Relaxed point defects in Zr3N4 (Pnma)

Each is one defect in a periodic cell, named by the atoms that it adds and removes. Nearby atoms may have rearranged, and its site needn't be the most stable one. Unless it was free, the lattice is the bulk crystal's, which may come from another functional.

One interstitial H atom (HN32Zr24), relaxed in r2SCAN with the lattice free:
57
Lattice="-0.0045 -6.5462 0.0115 -9.8472 -0.0067 -0.0098 -0.0219 -16.3468 -10.8151" pbc="T T T"
N -1.391 -22.079 -10.626
N -1.465 -18.814 -10.643
N -3.903 -20.474 -10.49
N -3.898 -17.161 -10.505
Zr -5.982 -20.438 -9.841
Zr -5.975 -17.18 -9.839
Zr -9.15 -15.543 -9.503
Zr -9.169 -18.813 -9.45
Zr -2.26 -20.46 -9.221
Zr -2.265 -17.167 -9.227
N -7.255 -18.807 -8.564
N -7.251 -15.537 -8.566
N -0.063 -17.161 -8.386
N -0.052 -13.9 -8.385
N -5.015 -17.173 -7.861
N -5.02 -13.893 -7.867
N -2.333 -15.533 -7.737
N -2.325 -12.26 -7.749
Zr -7.172 -13.907 -7.054
Zr -7.157 -17.159 -7.028
Zr -4.231 -15.534 -6.756
Zr -4.219 -12.262 -6.803
Zr -1.03 -13.887 -6.423
Zr -1.025 -10.608 -6.43
N -8.818 -13.892 -5.723
N -8.816 -10.618 -5.733
N -6.313 -12.258 -5.613
N -6.312 -8.987 -5.64
N -3.536 -13.895 -5.241
N -3.544 -10.601 -5.223
N -1.021 -12.244 -5.109
N -1.001 -8.972 -5.109
Zr -8.818 -12.252 -4.423
Zr -8.778 -8.982 -4.405
Zr -5.65 -7.296 -4.22
Zr -5.648 -10.662 -4.149
Zr -2.724 -12.243 -3.86
Zr -2.65 -8.963 -3.829
N -7.483 -10.62 -3.091
N -7.461 -7.399 -3.096
N -4.778 -8.983 -2.994
N -4.845 -5.723 -3.027
N -9.789 -9.008 -2.449
N -9.732 -5.736 -2.449
H -5.424 -8.58 -2.306
N -2.571 -7.341 -2.325
N -2.57 -4.084 -2.325
Zr -7.53 -5.751 -1.658
Zr -7.682 -2.484 -1.523
Zr -0.682 -7.34 -1.363
Zr -0.684 -4.104 -1.368
Zr -3.868 -5.745 -1.049
Zr -3.713 -2.488 -0.949
N -5.916 -5.741 -0.353
N -5.882 -2.46 -0.418
N -8.434 -4.084 -0.211
N -8.437 -0.838 -0.22

One interstitial Fe atom (FeN48Zr36), relaxed in r2SCAN with the lattice free:
85
Lattice="0 -9.7894 0 9.889 9.7894 0.0036 0.0038 19.5788 10.8319" pbc="T T T"
N 8.462 0.825 0.178
N 8.462 4.066 0.178
N 8.583 7.34 0.199
N 5.959 2.445 0.311
N 5.914 -0.938 0.437
N 5.914 5.828 0.437
Zr 3.771 -4.018 0.994
Zr 3.771 -0.881 0.994
Zr 3.893 2.445 1.009
Zr 0.672 -2.45 1.346
Zr 0.699 -5.726 1.355
Zr 0.699 0.827 1.355
Zr 7.605 2.445 1.601
Zr 7.721 5.717 1.565
Zr 7.721 8.963 1.565
Fe 5.715 7.34 1.792
N 2.561 -2.45 2.329
N 2.588 0.808 2.335
N 2.588 4.082 2.335
N 9.805 12.235 2.438
N 9.834 5.702 2.451
N 9.834 8.978 2.451
N 4.878 2.445 2.975
N 4.89 5.817 2.955
N 4.89 8.862 2.955
N 7.532 4.077 3.094
N 7.469 7.34 3.072
N 7.532 10.603 3.094
Zr 2.674 2.445 3.835
Zr 2.67 5.717 3.839
Zr 2.67 8.963 3.839
Zr 5.616 4.104 4.03
Zr 5.616 10.576 4.03
Zr 5.665 7.34 4.322
Zr 8.819 8.991 4.396
Zr 8.821 12.235 4.414
Zr 8.819 15.479 4.396
N 1.01 2.445 5.106
N 1.001 5.7 5.1
N 1.001 8.979 5.1
N 3.549 4.088 5.199
N 3.52 7.34 5.238
N 3.549 10.592 5.199
N 6.345 9.004 5.642
N 6.342 12.235 5.621
N 6.345 15.465 5.642
N 8.847 10.605 5.742
N 8.847 13.865 5.742
N 8.832 17.129 5.677
Zr 1.023 4.077 6.44
Zr 1.012 7.34 6.397
Zr 1.023 10.602 6.44
Zr 4.233 8.981 6.8
Zr 4.245 12.235 6.777
Zr 4.233 15.489 6.8
Zr 7.17 10.62 7.005
Zr 7.17 13.849 7.005
Zr 7.314 17.129 7.123
N 2.31 8.967 7.729
N 2.338 12.235 7.735
N 2.31 15.502 7.729
N 5.062 17.129 7.787
N 4.984 10.607 7.882
N 4.984 13.862 7.882
N 9.787 17.129 8.297
N 0.059 10.608 8.396
N 0.059 13.861 8.396
N 7.261 22.024 8.523
N 7.25 15.482 8.56
N 7.25 18.776 8.56
Zr 2.275 10.608 9.243
Zr 2.275 13.861 9.243
Zr 2.172 17.129 9.22
Zr 9.183 18.774 9.479
Zr 9.168 22.024 9.479
Zr 9.183 25.274 9.479
Zr 5.895 17.129 9.789
Zr 5.986 20.346 9.877
Zr 5.986 23.702 9.877
N 3.818 17.129 10.341
N 3.927 13.868 10.52
N 3.927 20.391 10.52
N 1.415 12.235 10.638
N 1.39 15.488 10.628
N 1.39 18.771 10.628

One interstitial Na atom (N48NaZr36), relaxed in r2SCAN with the lattice free:
85
Lattice="9.8544 0 -0.0088 9.8544 9.8506 -0.0088 19.6991 0 10.8358" pbc="T T T"
N 8.461 0.816 0.166
N 8.461 4.105 0.166
N 8.5 7.386 0.155
N 5.944 2.46 0.298
N 15.783 5.738 0.306
N 15.783 9.034 0.306
Zr 13.561 5.652 0.925
Zr 13.561 9.119 0.925
Zr 13.736 2.46 1.001
Zr 10.545 0.847 1.325
Zr 10.545 4.074 1.325
Zr 10.551 7.386 1.333
Zr 17.556 5.686 1.507
Zr 17.556 9.085 1.507
Zr 7.565 2.46 1.596
Na 15.346 7.386 1.74
N 12.437 0.832 2.271
N 12.437 4.089 2.271
N 12.413 7.386 2.302
N 9.773 2.46 2.419
N 19.63 5.737 2.389
N 19.63 9.035 2.389
N 14.693 2.46 2.966
N 17.353 4.102 3.047
N 14.625 5.742 3.028
N 17.306 7.386 3.047
N 14.625 9.03 3.028
N 7.499 0.819 3.056
Zr 12.536 2.46 3.824
Zr 22.426 5.755 3.804
Zr 22.426 9.017 3.804
Zr 15.453 0.804 4.043
Zr 15.453 4.117 4.043
Zr 15.503 7.386 4.291
Zr 18.648 2.46 4.386
Zr 18.659 5.747 4.369
Zr 18.659 9.024 4.369
N 20.711 2.46 5.08
N 20.718 5.745 5.081
N 20.718 9.026 5.081
N 13.369 0.835 5.228
N 23.224 4.086 5.219
N 23.23 7.386 5.243
N 16.181 2.46 5.602
N 16.174 5.749 5.617
N 26.028 9.022 5.608
N 18.677 0.811 5.69
N 18.677 4.109 5.69
N 18.683 7.386 5.691
Zr 20.743 0.815 6.384
Zr 20.743 4.106 6.384
Zr 20.76 7.386 6.385
Zr 23.944 2.46 6.727
Zr 23.93 5.731 6.769
Zr 23.93 9.041 6.769
Zr 17.013 0.83 6.983
Zr 17.013 4.091 6.983
Zr 26.94 7.386 7.033
N 22.047 2.46 7.721
N 22.043 5.742 7.731
N 31.897 9.029 7.722
N 24.724 0.817 7.834
N 24.724 4.104 7.834
N 24.7 7.386 7.862
N 19.777 0.82 8.372
N 19.777 4.1 8.372
N 29.623 7.386 8.351
N 26.974 2.46 8.5
N 26.981 5.751 8.51
N 26.981 9.021 8.51
Zr 21.952 0.836 9.197
Zr 21.952 4.085 9.197
Zr 31.856 7.386 9.205
Zr 28.865 2.46 9.446
Zr 28.887 5.748 9.43
Zr 28.887 9.023 9.43
Zr 25.687 0.813 9.808
Zr 25.687 4.108 9.808
Zr 25.668 7.386 9.772
N 23.602 0.856 10.469
N 23.602 4.065 10.469
N 33.452 7.386 10.535
N 30.935 2.46 10.614
N 31.022 5.733 10.628
N 31.022 9.038 10.628

One interstitial Li atom (LiN48Zr36), relaxed in r2SCAN with the lattice free:
85
Lattice="0 -9.8231 0 9.8606 9.8231 -0.0087 -0.0096 19.6462 10.8255" pbc="T T T"
N 8.411 0.822 0.176
N 8.448 4.089 0.176
N 8.411 7.356 0.176
N 5.957 -0.823 0.279
N 5.931 2.465 0.319
N 5.931 5.713 0.319
Zr 3.857 -4.076 0.982
Zr 3.886 -0.823 1.017
Zr 3.857 2.431 0.982
Zr 0.687 -5.734 1.359
Zr 0.665 -2.456 1.369
Zr 0.665 0.811 1.369
Zr 7.585 2.461 1.59
Zr 7.585 5.717 1.59
Zr 7.566 9.001 1.582
N 2.583 -2.457 2.281
N 2.583 0.812 2.281
N 2.583 4.089 2.296
N 9.772 5.722 2.424
N 9.772 12.279 2.424
N 9.799 9.001 2.456
N 4.832 2.452 2.957
N 4.832 5.726 2.957
N 4.845 9.001 2.952
N 7.503 4.089 3.077
N 7.512 7.363 3.07
N 7.512 10.638 3.07
Zr 2.696 2.462 3.823
Zr 2.696 5.716 3.823
Zr 2.639 9.001 3.776
Zr 5.622 7.353 4.035
Zr 5.622 10.648 4.035
Zr 5.609 4.089 4.066
Zr 8.805 9.001 4.403
Zr 8.813 12.275 4.393
Zr 8.813 15.55 4.393
N 1.019 2.449 5.1
N 1.019 5.729 5.1
N 1.03 9.001 5.129
N 3.525 4.089 5.217
N 3.531 7.361 5.201
N 3.531 10.64 5.201
N 6.33 9.001 5.562
N 6.316 12.278 5.589
N 6.316 15.546 5.589
N 8.842 10.64 5.706
N 8.839 13.912 5.709
N 8.842 17.185 5.706
Zr 1.046 4.089 6.413
Zr 1.04 7.352 6.422
Zr 1.04 10.649 6.422
Zr 4.226 9.001 6.569
Zr 4.246 12.254 6.766
Zr 4.246 15.57 6.766
Zr 7.157 10.627 6.981
Zr 7.165 13.912 6.977
Zr 7.157 17.198 6.981
N 2.338 12.275 7.739
N 2.338 15.549 7.739
N 2.438 9.001 7.818
N 5.04 10.583 7.833
N 5.001 13.912 7.84
N 5.04 17.241 7.833
N 0.057 7.359 8.392
N 0.057 10.642 8.392
N 0.06 13.912 8.385
N 7.259 15.547 8.505
N 7.288 18.824 8.484
N 7.259 22.101 8.505
Li 4.195 18.824 9.054
Zr 2.263 13.912 9.215
Zr 2.141 10.68 9.272
Zr 2.141 17.144 9.272
Zr 9.148 18.824 9.467
Zr 9.142 22.118 9.464
Zr 9.142 25.353 9.464
Zr 5.958 13.912 9.797
Zr 6.075 17.14 9.822
Zr 6.075 20.508 9.822
N 3.915 17.234 10.429
N 3.915 20.413 10.429
N 3.893 13.912 10.5
N 1.388 12.275 10.634
N 1.388 15.549 10.634
N 1.325 18.824 10.647

One interstitial Co atom (CoN48Zr36), relaxed in r2SCAN with the lattice free:
85
Lattice="0 -9.7743 0 9.8944 9.7743 0.0127 0.0138 19.5485 10.8401" pbc="T T T"
N 8.471 0.814 0.181
N 8.471 4.069 0.181
N 8.581 7.329 0.197
N 5.971 2.441 0.315
N 5.924 -0.946 0.443
N 5.924 5.829 0.443
Zr 3.771 -4.036 0.97
Zr 3.771 -0.855 0.97
Zr 3.914 2.441 0.999
Zr 0.723 -5.719 1.339
Zr 0.687 -2.446 1.333
Zr 0.723 0.828 1.339
Zr 7.621 2.441 1.591
Zr 7.736 5.689 1.566
Zr 7.736 8.968 1.566
Co 5.664 7.329 1.792
N 2.57 -2.446 2.313
N 2.613 0.803 2.305
N 2.613 4.08 2.305
N 9.84 5.689 2.435
N 9.84 8.968 2.435
N 9.824 12.216 2.43
N 4.899 5.821 2.927
N 4.899 8.836 2.927
N 4.885 2.441 2.969
N 7.551 4.074 3.085
N 7.51 7.329 3.067
N 7.551 10.583 3.085
Zr 2.716 2.441 3.825
Zr 2.711 5.713 3.832
Zr 2.711 8.944 3.832
Zr 5.647 4.087 4.042
Zr 5.647 10.57 4.042
Zr 5.704 7.329 4.314
Zr 8.854 8.973 4.396
Zr 8.852 12.216 4.406
Zr 8.854 15.458 4.396
N 1.036 2.441 5.091
N 1.027 5.693 5.084
N 1.027 8.964 5.084
N 3.587 4.084 5.192
N 3.557 7.329 5.242
N 3.587 10.573 5.192
N 6.365 8.979 5.628
N 6.358 12.216 5.585
N 6.365 15.452 5.628
N 8.872 10.589 5.736
N 8.872 13.843 5.736
N 8.864 17.103 5.685
Zr 1.039 4.071 6.426
Zr 1.034 7.329 6.392
Zr 1.039 10.586 6.426
Zr 4.247 8.966 6.776
Zr 4.26 12.216 6.754
Zr 4.247 15.466 6.776
Zr 7.179 10.599 6.998
Zr 7.179 13.833 6.998
Zr 7.293 17.103 7.092
N 2.335 8.958 7.72
N 2.359 12.216 7.722
N 2.335 15.473 7.72
N 5.091 17.103 7.791
N 5.035 10.592 7.864
N 5.035 13.839 7.864
N 9.854 17.103 8.321
N 0.078 10.591 8.387
N 0.078 13.84 8.387
N 7.278 21.99 8.546
N 7.271 15.462 8.578
N 7.271 18.744 8.578
Zr 2.291 10.592 9.232
Zr 2.291 13.839 9.232
Zr 2.208 17.103 9.211
Zr 9.203 18.739 9.477
Zr 9.193 21.99 9.475
Zr 9.203 25.241 9.477
Zr 5.934 17.103 9.772
Zr 6.02 20.325 9.853
Zr 6.02 23.655 9.853
N 3.852 17.103 10.358
N 3.956 13.847 10.496
N 3.956 20.358 10.496
N 1.43 12.216 10.629
N 1.423 15.462 10.625
N 1.423 18.743 10.625

One interstitial P atom (N48PZr36), relaxed in r2SCAN with the lattice free:
85
Lattice="0.0039 -9.793 0.0188 9.8793 9.7892 0.0406 0.0576 19.5655 10.8722" pbc="T T T"
N 8.445 4.077 0.242
N 8.514 0.815 0.263
N 5.951 5.729 0.262
N 8.517 7.376 0.302
N 5.854 -0.824 0.422
N 5.948 2.431 0.351
Zr 3.497 -0.795 0.829
Zr 3.904 -3.973 1.03
Zr 3.905 2.476 1.036
Zr 0.712 -5.688 1.383
Zr 0.662 -2.475 1.386
Zr 0.69 0.892 1.357
Zr 7.601 2.537 1.647
Zr 7.8 9.053 1.639
Zr 7.515 5.854 1.709
P 5.507 7.915 1.727
N 2.603 -2.44 2.336
N 2.615 0.801 2.313
N 2.624 4.087 2.345
N 9.796 5.709 2.483
N 9.823 9.004 2.472
N 9.819 12.267 2.491
N 4.911 2.435 3.033
N 4.976 8.912 2.983
N 7.558 4.104 3.147
N 4.947 5.723 3.071
N 7.574 10.638 3.142
N 7.736 7.312 3.379
Zr 2.757 2.45 3.868
Zr 2.811 5.711 3.871
Zr 2.759 8.969 3.852
Zr 5.689 4.066 4.136
Zr 5.722 10.639 4.142
Zr 5.82 7.265 4.37
Zr 8.915 15.492 4.444
Zr 8.882 8.922 4.484
Zr 8.877 12.215 4.463
N 1.076 2.42 5.134
N 1.101 5.685 5.118
N 1.078 8.954 5.091
N 3.624 10.571 5.218
N 3.599 4.057 5.283
N 3.622 7.341 5.263
N 6.423 8.961 5.696
N 6.392 12.205 5.651
N 6.415 15.473 5.686
N 8.902 10.586 5.812
N 8.907 13.839 5.794
N 8.956 17.108 5.837
Zr 1.092 7.322 6.437
Zr 1.056 10.582 6.434
Zr 1.086 4.06 6.476
Zr 4.286 8.956 6.799
Zr 4.282 12.227 6.8
Zr 4.271 15.465 6.817
Zr 7.223 10.591 7.078
Zr 7.248 13.844 7.071
Zr 7.333 17.113 7.134
N 2.37 8.957 7.752
N 2.377 12.241 7.763
N 2.367 15.481 7.76
N 5.115 17.114 7.821
N 5.051 10.592 7.907
N 5.065 13.847 7.895
N 0.113 10.585 8.445
N 0.085 13.865 8.429
N 9.92 17.118 8.481
N 7.311 15.483 8.606
N 7.307 21.996 8.592
N 7.287 18.754 8.656
Zr 2.293 10.629 9.219
Zr 2.207 17.108 9.233
Zr 2.306 13.868 9.318
Zr 9.21 18.758 9.572
Zr 9.217 22.027 9.566
Zr 9.195 25.255 9.598
Zr 5.963 17.096 9.757
Zr 6.023 13.839 9.884
Zr 5.985 20.377 9.872
N 3.883 17.086 10.375
N 3.922 20.451 10.499
N 3.963 13.869 10.583
N 1.426 12.249 10.678
N 1.409 15.48 10.679
N 1.517 18.761 10.684

One interstitial Ni atom (N48NiZr36, net moment 1.2 μB), relaxed in r2SCAN with the lattice free:
85
Lattice="0 -9.7948 0 9.8864 9.7948 0.0017 0.0018 19.5896 10.8424" pbc="T T T"
N 8.478 0.83 0.181
N 8.478 4.091 0.181
N 8.567 7.358 0.187
N 5.969 2.46 0.317
N 5.934 -0.883 0.405
N 5.934 5.804 0.405
Zr 3.781 -4.058 0.98
Zr 3.781 -0.816 0.98
Zr 3.908 2.46 1.012
Zr 0.721 -5.72 1.346
Zr 0.698 -2.437 1.339
Zr 0.721 0.847 1.346
Zr 7.613 2.46 1.596
Zr 7.744 5.699 1.552
Zr 7.744 9.017 1.553
Ni 5.701 7.358 1.809
N 2.572 -2.437 2.317
N 2.606 0.824 2.311
N 2.606 4.097 2.311
N 9.829 5.717 2.429
N 9.829 8.999 2.429
N 9.816 12.255 2.43
N 4.872 2.46 2.979
N 4.852 5.806 2.969
N 4.852 8.91 2.969
N 7.54 4.096 3.082
N 7.485 7.358 3.054
N 7.54 10.619 3.082
Zr 2.707 2.46 3.837
Zr 2.71 5.734 3.835
Zr 2.71 8.982 3.835
Zr 5.636 4.11 4.053
Zr 5.636 10.606 4.053
Zr 5.661 7.358 4.324
Zr 8.842 9.004 4.395
Zr 8.841 12.255 4.406
Zr 8.842 15.507 4.395
N 1.026 2.46 5.103
N 1.021 5.721 5.098
N 1.021 8.994 5.098
N 3.564 4.097 5.217
N 3.564 10.619 5.217
N 3.55 7.358 5.255
N 6.349 9.005 5.633
N 6.347 12.255 5.601
N 6.349 15.505 5.633
N 8.86 10.622 5.73
N 8.86 13.888 5.73
N 8.85 17.153 5.687
Zr 1.039 4.094 6.43
Zr 1.035 7.358 6.402
Zr 1.039 10.622 6.43
Zr 4.239 9.002 6.79
Zr 4.251 12.255 6.757
Zr 4.239 15.509 6.79
Zr 7.175 10.635 7.001
Zr 7.175 13.876 7.001
Zr 7.273 17.153 7.086
N 2.334 8.99 7.737
N 2.354 12.255 7.738
N 2.334 15.52 7.737
N 5.064 17.153 7.826
N 5.028 10.627 7.871
N 5.028 13.884 7.871
N 9.87 17.153 8.332
N 0.075 10.628 8.396
N 0.075 13.882 8.396
N 7.277 22.05 8.541
N 7.274 15.512 8.566
N 7.274 18.793 8.566
Zr 2.279 10.63 9.239
Zr 2.279 13.88 9.239
Zr 2.23 17.153 9.224
Zr 9.2 18.79 9.468
Zr 9.184 22.05 9.474
Zr 9.2 25.31 9.468
Zr 5.943 17.153 9.791
Zr 6.005 20.393 9.848
Zr 6.005 23.707 9.848
N 3.861 17.153 10.421
N 3.937 13.884 10.509
N 3.937 20.421 10.509
N 1.416 12.255 10.642
N 1.424 15.511 10.638
N 1.424 18.794 10.638
